Relaxed structures: R-3m Ba3P2O8(0001) on Ibam SiSe2(100)

2 cells of Ba3P2O8(0001) on 1 of SiSe2(100), with [1-210] along [001]; the film is strained by +5.0% and −0.1% in the plane and −1.2% along its normal. The learned potential PET-MAD placed the film on the substrate, for up to three pairs of terminations. DFT then relaxed up to 6 Å on each side of the interface, with the rest of the substrate held and the rest of the film rigid, and the same atoms of each slab alone.

The interface (18 Ba, 48 O, 12 P, 24 Se and 12 Si atoms), relaxed in r2SCAN+rVV10:
114
Lattice="5.8508 0 0 0 9.6415 0 0 0 53.76" pbc="T T F"
Se 0.01 3.614 7.236
Se 2.932 6.03 7.254
Si 1.473 4.811 8.51
Si 4.398 4.814 8.508
Se 2.938 3.582 9.755
Se 0.011 6.028 9.768
Se 5.849 1.191 10.306
Se 2.924 8.455 10.303
Si 1.462 0.001 11.589
Si 4.387 0 11.59
Se 2.925 1.196 12.866
Se 0 8.445 12.866
Se 0 3.625 13.305
Se 2.925 6.017 13.305
Si 1.463 4.821 14.587
Si 4.388 4.821 14.587
Se 2.925 3.625 15.87
Se 0 6.017 15.87
Se 0 1.196 16.309
Se 2.925 8.445 16.309
Si 1.463 0 17.591
Si 4.388 0 17.591
Se 2.925 1.196 18.874
Se 0 8.445 18.874
Se 0 3.625 19.312
Se 2.925 6.017 19.312
Si 1.462 4.822 20.593
Si 4.387 4.82 20.593
Se 2.923 3.633 21.881
Se 5.849 6.009 21.882
Se 5.838 1.225 22.375
Se 2.886 8.394 22.397
Si 4.359 0.003 23.612
Si 1.435 9.64 23.649
Se 2.904 1.248 24.865
Se 5.812 8.424 24.896
Ba 1.549 5.012 27.842
Ba 4.482 0.198 27.883
O 1.54 0.342 28.184
O 4.468 5.156 28.173
O 0.29 2.531 28.277
O 2.81 2.521 28.292
O 3.22 7.346 28.267
O 5.746 7.326 28.303
P 1.545 1.768 28.779
P 4.471 6.579 28.776
O 4.458 0.23 30.344
O 1.534 1.683 30.322
Ba 4.478 3.422 30.266
O 1.535 5.051 30.316
O 4.445 6.493 30.318
Ba 1.567 8.239 30.266
P 4.471 0.193 31.884
P 1.544 5.014 31.859
O 2.817 4.27 32.346
O 4.474 1.647 32.416
O 0.274 4.271 32.355
O 1.546 6.466 32.395
O 3.201 9.09 32.378
O 5.746 9.09 32.364
Ba 1.547 1.775 32.901
Ba 4.473 6.596 32.901
Ba 4.471 3.362 34.612
Ba 1.546 8.183 34.612
O 1.55 3.51 35.11
O 4.476 8.331 35.11
O 3.203 0.885 35.162
O 5.741 0.889 35.163
O 0.278 5.705 35.162
O 2.816 5.71 35.163
P 4.473 0.139 35.663
P 1.548 4.96 35.663
O 4.474 0.095 37.198
Ba 1.546 1.765 37.196
O 4.476 3.431 37.196
O 1.548 4.916 37.198
Ba 4.472 6.586 37.196
O 1.55 8.252 37.196
P 4.474 3.39 38.731
P 1.548 8.211 38.731
O 3.202 2.647 39.232
O 5.742 2.641 39.233
O 0.277 7.468 39.232
O 2.816 7.462 39.233
O 1.551 0.021 39.281
O 4.476 4.842 39.281
Ba 4.473 0.168 39.783
Ba 1.547 4.989 39.783
Ba 1.546 1.755 41.494
Ba 4.471 6.576 41.494
O 4.476 1.903 41.992
O 3.203 4.099 42.044
O 5.741 4.103 42.045
O 1.55 6.724 41.992
O 0.278 8.919 42.044
O 2.816 8.924 42.045
P 4.473 3.352 42.533
P 1.548 8.173 42.533
Ba 4.471 0.124 44.126
O 1.545 1.871 44.054
O 4.473 3.311 44.075
Ba 1.546 4.945 44.126
O 4.471 6.691 44.054
O 1.548 8.131 44.075
P 1.545 1.782 45.597
P 4.471 6.603 45.597
O 0.285 1.023 46.087
O 2.807 1.024 46.086
O 3.21 5.844 46.087
O 5.733 5.844 46.086
O 1.546 3.205 46.199
O 4.471 8.025 46.199
Ba 4.472 3.361 46.541
Ba 1.546 8.181 46.541

The strained slab of R-3m Ba3P2O8(0001) alone (18 Ba, 48 O and 12 P atoms), relaxed in r2SCAN+rVV10:
78
Lattice="5.8508 0 0 0 9.6415 0 0 0 32" pbc="T T F"
Ba 4.468 0.194 6.663
Ba 1.549 5.014 6.663
O 1.55 0.342 6.975
O 4.473 5.164 6.974
O 0.285 2.522 7.09
O 2.807 2.526 7.099
O 3.209 7.343 7.096
O 5.731 7.346 7.093
P 1.545 1.764 7.583
P 4.472 6.585 7.582
O 4.47 0.226 9.123
O 1.539 1.667 9.124
Ba 4.478 3.427 9.069
O 1.545 5.047 9.123
O 4.474 6.486 9.124
Ba 1.544 8.247 9.069
P 4.471 0.193 10.666
P 1.547 5.014 10.666
O 4.471 1.647 11.197
O 0.276 4.271 11.159
O 2.819 4.271 11.156
O 1.548 6.468 11.197
O 3.199 9.091 11.157
O 5.742 9.092 11.157
Ba 1.547 1.777 11.701
Ba 4.472 6.598 11.701
Ba 4.471 3.364 13.412
Ba 1.546 8.185 13.412
O 1.55 3.512 13.91
O 4.475 8.332 13.91
O 3.203 0.887 13.962
O 5.74 0.891 13.963
O 0.277 5.707 13.962
O 2.815 5.712 13.963
P 4.473 0.141 14.462
P 1.547 4.962 14.462
O 4.473 0.097 15.998
Ba 1.546 1.767 15.996
O 4.475 3.433 15.996
O 1.548 4.917 15.998
Ba 4.471 6.588 15.996
O 1.55 8.254 15.996
P 4.473 3.392 17.531
P 1.548 8.213 17.531
O 3.202 2.649 18.032
O 5.741 2.643 18.033
O 0.277 7.469 18.032
O 2.816 7.464 18.033
O 1.55 0.023 18.081
O 4.476 4.843 18.081
Ba 4.472 0.17 18.583
Ba 1.547 4.991 18.583
Ba 1.546 1.757 20.294
Ba 4.471 6.578 20.294
O 4.475 1.905 20.792
O 3.203 4.1 20.844
O 5.74 4.105 20.845
O 1.55 6.726 20.792
O 0.277 8.921 20.844
O 2.815 8.925 20.845
P 4.473 3.354 21.333
P 1.547 8.175 21.333
Ba 4.471 0.126 22.926
O 1.545 1.872 22.854
O 4.473 3.312 22.875
Ba 1.545 4.947 22.926
O 4.47 6.693 22.854
O 1.547 8.133 22.875
P 1.545 1.784 24.397
P 4.47 6.605 24.397
O 0.284 1.025 24.887
O 2.807 1.025 24.886
O 3.209 5.846 24.887
O 5.732 5.846 24.886
O 1.545 3.206 24.999
O 4.471 8.027 24.999
Ba 4.471 3.363 25.341
Ba 1.546 8.183 25.341
